Relaxed structures: amorphous Si67La27Zn6 oxide

A learned potential made each cell by melting and quenching, and DFT then relaxed it at 0 K.

A cell of the glass, with its volume free (La10O65Si24Zn2), relaxed in r2SCAN+rVV10:
101
Lattice="11.3345 0 0 0 11.3345 0 0 0 11.3345" pbc="T T T"
O 8.811 2.002 0.062
O 0.862 1.233 0.303
O 7.887 7.074 0.406
O 10.897 7.733 0.384
O 3.962 5.11 0.584
O 3.478 8.919 0.812
Zn 7.707 8.905 0.841
O 5.97 9.855 0.805
O 5.174 2.22 0.956
O 1.704 6.588 1.06
La 7.223 0.737 1.356
La 11.043 2.72 1.62
Si 2.684 5.417 1.551
Si 0.379 7.296 1.719
Si 4.779 9.261 1.727
O 8.571 10.115 1.924
O 1.887 4.111 2.044
O 5.305 7.87 2.424
O 9.099 3.957 2.554
O 10.866 6.291 2.637
O 0.811 8.599 2.611
La 8.324 6.064 2.65
O 3.446 5.962 2.909
O 4.268 10.232 2.904
O 9.095 1.391 2.97
O 6.034 5.438 3.025
O 6.823 2.665 3.066
La 4.591 3.296 3.066
Si 4.928 6.567 3.306
Si 8.365 2.788 3.435
O 6.574 11.237 3.575
O 4.271 1.322 3.905
Si 5.006 11.248 3.957
Si 0.847 8.6 4.243
La 8.709 10.539 4.243
O 11.249 2.931 4.25
La 0.973 5.133 4.381
O 8.385 7.483 4.511
O 10.607 8.598 4.781
O 1.351 10.063 4.806
O 4.811 6.851 4.889
O 1.624 7.397 4.909
O 8.696 3.115 5.014
O 2.991 3.944 4.979
Si 10.204 2.522 5.412
Si 9.689 7.361 5.423
O 4.799 10.662 5.464
O 10.303 5.874 5.567
O 9.914 0.973 5.849
O 7.532 10.064 6.189
Si 5.329 6.341 6.329
O 6.787 5.704 6.433
Si 1.504 10.317 6.38
Si 2.923 4.322 6.533
O 1.255 0.574 6.658
O 1.718 5.387 6.806
O 10.638 3.174 6.878
O 4.38 5.023 6.907
Si 4.268 10.822 6.931
O 2.952 9.831 7.003
O 9.742 7.752 7.073
O 0.582 9.309 7.29
O 4.941 7.514 7.359
O 3.652 0.883 7.491
O 6.121 2.073 7.507
O 2.445 3.065 7.464
Si 2.193 1.51 7.646
Si 7.886 10.121 7.722
O 9.574 10.317 7.676
Si 10.427 8.98 7.874
La 6.723 4.159 8.037
La 10.363 5.275 8.009
La 2.6 7.322 7.988
O 5.469 10.729 8.025
La 10.068 1.318 8.198
O 7.74 0.289 8.51
Si 6.19 0.833 8.488
O 7.518 8.985 8.786
Zn 5.754 8.44 8.865
O 1.33 1.244 9.03
O 8.828 3.242 9.019
O 8.345 5.995 9.151
O 0.422 6.626 9.237
O 3.392 5.824 9.456
O 4.028 8.788 9.538
O 10.48 8.829 9.466
O 5.716 1.204 10.001
O 5.081 3.754 10
O 5.926 6.139 10.207
Si 0.195 7.865 10.244
O 1.634 8.612 10.246
Si 4.517 5.274 10.393
O 3.184 2.126 10.532
Si 1.994 1.023 10.566
Si 7.565 6.018 10.554
O 2.754 10.929 10.554
Si 8.979 3.436 10.68
Si 3.038 9.341 10.658
Si 4.766 2.311 10.765
O 10.451 4.009 10.985
O 7.778 4.496 11.167

A cell of the glass, with its volume free (La10O65Si24Zn2), relaxed in r2SCAN+rVV10:
101
Lattice="11.4664 0 0 0 11.4664 0 0 0 11.4664" pbc="T T T"
O 4.843 8.583 0.122
Si 3.688 11.4 0.069
O 7.83 4.985 0.191
O 3.399 6.375 0.267
O 3.618 1.521 0.418
Si 6.45 5.672 0.613
O 2.702 3.911 0.705
O 7.269 9.615 0.688
O 5.258 4.537 0.895
La 10.414 2.306 1.122
Si 3.662 5.088 1.231
O 1.079 1.897 1.314
Si 2.599 2.397 1.331
O 3.223 10.488 1.316
O 10.172 5.065 1.438
O 11.037 9.684 1.399
O 6.534 6.68 1.807
O 9.181 0.542 1.97
O 9.869 7.517 2.339
Si 10.761 6.143 2.547
O 0.844 6.396 2.5
Si 10.556 8.969 2.719
O 3.259 2.503 2.838
O 3.671 5.48 2.759
Si 3.887 10.215 2.777
La 6.917 8.559 2.95
O 4.659 8.762 2.887
O 4.946 11.429 2.95
O 9.293 9.78 3.415
Si 8.857 11.397 3.415
O 7.769 4.692 3.58
La 5.554 4.13 3.729
La 2.524 7.499 3.678
O 7.309 11.127 3.814
O 0.14 8.709 3.934
O 2.726 10.005 3.851
O 10.259 5.572 4.024
Si 5.87 0.433 4.24
O 6.109 2.006 4.228
O 1.184 3.436 4.173
Si 2.525 2.55 4.316
O 9.661 0.773 4.527
Si 8.65 5.596 4.517
O 8.126 7.14 4.681
O 2.327 1.171 5.043
O 5.134 6.047 5.174
O 3.694 3.336 5.28
O 2.395 5.919 5.509
Si 0.308 9.185 5.523
O 5.265 11.162 5.526
O 0.123 10.804 5.581
Si 10.495 0.53 5.914
La 0.306 4.409 5.883
O 1.78 8.73 5.915
O 8.879 4.907 6.007
Zn 8.844 8.244 6.071
La 3.059 10.827 6.084
Si 3.872 6.041 6.151
O 11.088 1.94 6.396
O 10.688 8.398 6.429
Si 3.514 3.386 6.934
O 3.965 7.513 6.957
O 7.623 9.436 7.037
O 9.498 11.306 6.99
O 1.932 3.361 7.197
O 4.091 4.906 7.343
Si 8.615 5.316 7.567
O 8.689 6.937 7.686
Zn 0.937 1.798 7.903
O 4.391 2.428 7.863
O 1.549 0.043 8.02
Si 8.526 10.455 7.961
La 6.381 7.643 8.084
O 10.059 4.78 8.229
O 7.194 4.935 8.21
Si 2.885 7.797 8.198
O 1.549 6.968 8.318
O 2.831 9.403 8.416
O 8.998 2.493 8.653
O 7.745 0.11 8.866
La 10.892 7.714 8.861
O 9.343 9.546 9.031
Si 10.216 3.423 9.19
Si 1.769 10.437 9.204
O 0.163 2.77 9.334
La 5.572 3.631 9.376
O 3.993 7.339 9.353
Si 8.221 1.452 9.658
O 6.464 9.121 9.655
O 0.501 9.621 9.746
O 6.94 2.212 10.24
O 2.642 11.139 10.356
O 9.877 3.963 10.713
O 5.838 6.311 10.657
O 9.768 6.707 10.732
O 9.348 1.05 10.784
Si 4.454 7.222 10.874
Si 6.016 9.647 11.109
O 5.222 11.067 11.094
La 9.497 10.23 11.298
Si 9.412 5.353 11.456

A cell of the glass, with its volume free (La10O65Si24Zn2), relaxed in r2SCAN+rVV10:
101
Lattice="11.2578 0 0 0 11.2578 0 0 0 11.2578" pbc="T T T"
Si 7.189 1.556 0.1
O 7.683 3.139 0.137
La 1.974 2.611 0.531
Si 7.05 4.585 0.573
O 10.803 1.714 0.664
O 1.746 8.459 0.78
O 2.116 5.239 0.863
O 4.303 7.334 1.023
O 7.557 9.027 1.116
O 3.994 9.855 1.087
Si 9.457 6.423 1.265
Si 3.123 11.219 1.327
O 8.231 5.307 1.412
O 5.753 4.309 1.476
Si 3.197 8.462 1.473
O 6.796 1.12 1.614
O 4.201 1.164 1.568
O 10.751 5.494 1.64
Zn 5.975 8.148 1.683
Si 1.085 5.221 2.108
La 9.788 3.024 2.358
O 9.328 7.588 2.403
O 2.043 0.029 2.514
O 0.957 3.64 2.539
Si 8.524 9.058 2.459
Si 5.486 1.153 2.593
O 9.659 10.188 2.577
Si 5.378 4.084 3.071
O 2.939 8.529 3.064
La 0.512 9.144 3.137
O 3.964 4.761 3.272
O 1.322 6.234 3.35
O 5.261 2.511 3.407
O 5.936 7.459 3.451
O 5.419 11.195 3.629
O 7.644 9.242 3.803
O 10.667 1.735 3.872
O 8.038 2.37 3.857
O 6.61 4.631 3.959
La 3.758 6.745 4.182
O 9.224 4.556 4.435
La 1.459 1.461 4.479
Si 7.812 3.758 4.651
La 9.085 0.195 4.836
O 10.615 7.811 4.849
Si 6.674 8.135 4.806
O 0.506 10.605 4.789
La 11.11 5.515 5.19
Si 5.66 10.915 5.265
O 5.662 9.293 5.409
O 1.672 4.059 5.489
O 8.031 7.754 5.666
O 7.004 0.317 5.774
O 5.828 6.831 5.783
O 4.316 0.192 6.037
Si 9.548 8.134 6.045
O 7.401 3.58 6.202
O 3.932 5.239 6.361
O 3.678 2.682 6.482
Si 2.832 4.05 6.587
O 10.334 0.992 6.716
O 9.795 9.582 6.681
Zn 0.437 10.571 6.723
O 1.905 0.858 6.87
Si 4.82 6.487 6.942
O 3.713 7.698 6.881
Si 3.473 1.143 7.043
O 9.905 6.865 7.112
O 1.177 7.05 7.204
O 10.988 3.331 7.737
O 1.866 9.518 7.743
Si 7.418 3.447 7.793
Si 2.401 8 7.785
Si 10.116 1.947 7.965
O 2.192 4.376 8.07
O 8.57 2.408 8.242
Si 11.096 6.998 8.218
O 5.972 3.042 8.395
O 7.757 4.934 8.4
O 5.32 6.093 8.438
O 4.064 1.181 8.568
Si 0.701 4.157 8.749
O 0.011 5.602 8.991
Si 6.869 6.082 9.092
O 7.372 7.566 9.069
O 10.932 8.28 9.142
O 10.585 1.175 9.321
O 2.716 7.581 9.322
Si 4.954 2.262 9.411
O 0.917 3.469 10.14
La 8.801 8.959 10.115
La 1.397 9.718 10.095
O 4.056 3.306 10.27
O 5.939 1.366 10.375
La 3.657 5.726 10.527
O 6.476 5.515 10.615
Si 10.152 0.739 10.837
O 8.484 0.693 10.905
O 10.577 10.438 10.923
O 9.428 7.044 11.081
O 2.383 0.335 11.187

A cell of the glass, with its volume free (La10O67Si25Zn2), relaxed in r2SCAN+rVV10:
104
Lattice="11.5753 0 0 0 11.5753 0 0 0 11.5753" pbc="T T T"
O 6.304 2.856 0.302
O 3.093 10.871 0.318
Si 1.192 7.066 0.584
Si 0.723 2.341 0.662
La 7.938 10.133 0.979
O 11.246 6.746 1.114
O 6.243 0.358 1.203
La 9.506 4.921 1.179
O 1.734 1.456 1.497
O 9.925 10.615 1.456
La 0.55 10.66 1.535
O 7.066 4.891 1.643
O 11.102 2.836 1.705
Si 6.227 3.524 1.808
O 2.173 7.089 1.857
O 8.85 7.359 2.057
La 3.884 0.602 2.159
O 4.639 3.614 2.162
O 6.122 9.08 2.25
Si 10.438 7.303 2.527
La 6.555 6.926 2.945
O 6.843 2.591 2.998
O 11.107 8.646 3.033
Si 10.973 2.143 3.244
O 2.272 10.687 3.224
O 2.729 5.036 3.309
O 10.482 5.853 3.295
O 11.23 0.574 3.395
O 9.372 2.514 3.414
Si 2.502 6.661 3.394
Si 3.956 4.033 3.614
Si 6.181 10.064 3.597
O 7.745 10.464 3.589
O 3.953 7.431 3.726
O 5.102 11.22 3.725
Si 7.983 2.877 4.116
O 3.416 2.602 4.197
O 0.286 2.943 4.319
O 8.013 4.465 4.423
O 5.055 4.726 4.53
O 1.423 6.968 4.515
La 9.88 10.193 4.481
O 5.786 8.963 4.781
Si 2.215 10.619 4.816
O 6.894 6.694 5.127
Si 4.349 8.32 5.087
La 11.425 5.025 5.336
O 3.21 9.45 5.392
O 2.691 0.502 5.478
O 0.792 10.365 5.537
O 7.757 2.159 5.57
Si 3.515 1.898 5.691
Si 7.713 5.455 5.696
O 9.75 0.45 5.956
O 9.428 8.615 6.091
O 4.973 1.72 6.205
Zn 5.003 5.658 6.247
O 9.19 5.912 6.16
La 0.385 1.209 6.283
O 4.175 7.36 6.36
O 10.159 2.952 6.535
Si 9.067 1.775 6.562
O 1.892 5.283 6.652
O 2.525 2.738 6.755
Zn 6.108 3.006 6.826
La 1.729 7.855 6.828
O 6.821 4.783 6.884
Si 9.704 7.304 6.931
O 11.263 6.9 7.012
Si 2.636 4.213 7.573
O 4.221 4.566 7.771
O 8.463 1.417 8.021
O 11.551 0.862 8.446
O 8.971 7.165 8.384
O 6.388 11.39 8.399
O 6.035 8.731 8.519
O 6.27 2.542 8.757
Si 7.129 1.184 8.867
O 1.419 8.772 8.864
O 1.895 4.15 9.034
Si 5.578 10.197 9.112
O 4.027 10.596 9.279
La 5.631 4.635 9.774
Si 0.564 0.541 9.863
O 2.188 0.761 9.865
Si 9.332 7.299 9.956
Si 6.542 8.218 10.03
O 10.673 8.181 10.104
Si 0.49 9.009 10.107
O 5.948 6.813 10.427
O 0.213 10.596 10.41
O 7.395 0.929 10.474
O 8.121 8.301 10.502
Si 3.457 11.549 10.499
Si 2.184 4.591 10.586
O 6.081 9.725 10.655
O 4.667 1.094 10.799
O 9.288 5.9 10.755
O 3.747 4.482 10.866
O 1.621 6.098 10.941
O 11.544 1.429 11.113
Si 6.146 1.251 11.48
O 1.251 3.691 11.559
O 1.155 8.584 11.572

A cell of the glass, with its volume free (La8O63Si24Zn3), relaxed in r2SCAN+rVV10:
98
Lattice="11.0778 0 0 0 11.0778 0 0 0 11.0778" pbc="T T T"
O 4.255 3.383 0.212
O 4.039 5.931 0.353
O 9.017 7.963 0.398
O 0.564 1.053 0.476
O 11.039 3.577 0.621
O 8.679 4.735 0.793
O 0.824 6.564 0.798
O 10.852 9.666 0.947
O 7.16 1.402 1.125
Zn 5.523 2.381 1.168
O 4.141 8.68 1.162
La 2.257 4.672 1.338
Si 7.129 4.947 1.291
La 6.807 8.531 1.428
O 2.229 10.377 1.434
Si 0.709 10.889 1.493
Si 9.849 4.009 1.704
O 6.935 6.345 2.047
O 6.519 3.788 2.228
Si 3.116 9.282 2.26
O 9.35 2.66 2.371
La 10.664 7.448 2.626
O 10.432 5.057 2.743
O 6.571 10.437 2.748
O 0.235 0.101 3.01
O 4.916 1.417 2.998
O 1.999 8.394 3.107
O 3.646 3.726 3.26
O 1.801 5.878 3.289
O 9.003 9.086 3.401
O 3.952 10.059 3.418
O 2.328 1.469 3.517
Si 5.29 10.913 3.516
La 7.745 1.93 3.608
O 4.179 7.16 3.618
Si 3.692 2.253 3.83
Si 2.638 7.079 4.027
La 5.472 5.342 4.116
Si 0.917 0.984 4.218
O 0.076 2.258 4.618
O 7.179 3.856 4.905
Si 8.909 9.658 4.89
La 0.415 4.549 4.961
O 10.623 6.837 4.952
O 5.707 0.106 5.067
O 9.008 0.227 5.151
O 7.03 6.59 5.191
O 4.086 2.063 5.414
O 1.28 11.055 5.459
O 2.288 6.958 5.588
O 7.574 9.128 5.688
O 10.166 9.214 5.844
O 9.57 4.542 6.087
Si 4.735 0.777 6.192
Si 8.133 3.927 6.23
O 4.326 4.989 6.192
O 8.214 2.274 6.327
Si 7.422 7.622 6.286
Si 10.317 7.657 6.275
Si 9.11 0.997 6.646
O 3.618 10.78 6.648
Si 2.026 11.028 6.9
O 8.886 7.266 7.03
O 1.134 3.83 7.141
O 10.513 1.477 7.263
O 5.71 1.203 7.409
Zn 5.602 4.482 7.403
O 0.322 7.631 7.489
O 1.971 1.396 7.611
O 7.449 4.489 7.624
La 2.798 5.883 7.615
O 6.46 7.518 7.611
O 8.224 0.085 7.669
Si 0.719 2.419 7.783
O 1.431 9.937 7.945
Si 6.729 0.275 8.296
O 6 9.938 8.53
Si 0.606 8.752 8.643
Si 5.727 8.36 8.818
O 4.174 7.932 8.873
O 4.612 4.859 9.001
La 8.236 6.183 9.341
O 0.447 2.569 9.377
O 10.345 9.289 9.434
O 10.389 6.196 9.638
O 6.93 1.064 9.689
O 1.468 7.87 9.728
O 1.861 5.291 9.869
O 6.539 7.898 10.151
Si 0.768 6.388 10.272
O 9.294 1.859 10.584
Si 4.79 4.758 10.58
Zn 3.597 7.687 10.683
Si 10.857 2.226 10.769
Si 7.986 0.955 10.916
O 6.431 4.914 10.864
Si 9.678 9.323 10.935
O 8.496 10.463 11.034

A cell of the glass, with its volume free (La10O65Si24Zn2), relaxed in r2SCAN+rVV10:
101
Lattice="11.2459 0 0 0 11.2459 0 0 0 11.2459" pbc="T T T"
Si 3.492 4.569 0.241
O 2.712 5.96 0.429
O 7.167 0.174 0.584
O 11.211 3.144 0.66
La 0.491 10.635 0.668
O 3.096 10.551 0.663
O 2.703 3.267 0.779
Si 3.786 9.14 0.855
Si 10.026 2.093 0.974
O 4.962 4.589 1.033
Si 8.508 8.459 1.207
O 8.655 2.953 1.289
O 9.564 9.656 1.335
O 0.572 7.17 1.382
O 9.207 7.01 1.514
O 5.202 9.4 1.64
La 4.216 1.349 1.667
Si 2.118 6.734 1.738
O 2.946 8.132 1.819
O 5.855 6.804 1.902
O 10.278 1.061 2.163
Si 5.709 5.272 2.314
O 1.845 0.995 2.391
Si 10.586 6.701 2.379
O 7.168 4.615 2.472
O 10.593 5.119 2.482
Si 5.947 8.274 2.518
O 6.484 1.988 2.596
Si 7.654 3.074 2.608
O 7.506 8.722 2.583
La 8.216 11.18 2.715
La 1.157 3.582 2.795
O 2.2 5.731 2.969
O 0.888 9.912 3.184
O 3.562 2.832 3.481
O 3.474 10.539 3.585
Si 1.914 11.166 3.571
O 10.66 7.669 3.667
O 4.965 5.114 3.752
O 8.56 2.792 3.943
O 5.104 8.203 3.937
Si 10.99 9.177 4.175
O 9.663 10.09 4.267
Si 4.343 3.769 4.472
Si 4.453 9.619 4.511
O 5.864 10.472 4.579
O 1.648 0.451 5.053
O 0.932 3.713 5.129
O 5.558 3.057 5.281
O 7.737 0.77 5.426
Si 8.633 2.187 5.462
O 3.431 4.429 5.681
O 0.363 9.126 5.663
O 10.111 1.722 5.807
O 3.644 9.093 5.813
Si 6.664 10.867 5.966
Zn 0.762 1.8 6.157
Zn 1.957 10.013 6.245
Si 1.897 4.202 6.296
O 7.853 3.206 6.483
La 4.286 6.705 6.5
Si 6.261 3.503 6.667
O 7.479 9.723 6.696
La 9.808 10.577 6.73
O 5.412 0.235 6.787
O 1.808 5.711 6.952
O 5.902 5.002 7.171
O 1.759 3.05 7.42
O 1.259 11.214 7.597
O 5.69 2.534 7.9
O 0.41 7.603 8.126
Si 5.162 0.981 8.182
O 9.265 0.879 8.283
O 5.149 8.008 8.275
Si 1.41 6.39 8.421
O 3.589 1.025 8.523
O 9.583 9.158 8.522
O 2.897 7.102 8.656
O 3.069 9.762 8.809
Si 2.323 11.231 8.827
La 7.627 7.921 9.102
Si 3.827 8.376 9.16
O 6.065 0.243 9.313
Si 10.766 8.357 9.289
O 10.084 3.267 9.388
Si 9.282 1.869 9.491
O 0.865 5.334 9.479
La 1.39 3.015 9.792
La 6.091 4.137 9.808
O 3.758 4.362 9.914
O 7.672 5.639 9.945
O 7.713 2.175 9.987
O 9.879 7.23 10.029
O 1.593 0.665 10.093
O 0.496 9.207 10.212
Si 6.638 1.059 10.641
O 4.157 8.339 10.728
O 9.913 1.148 10.871
La 9.792 5.19 10.889
O 5.401 2.059 11.009
O 7.516 8.429 11.216
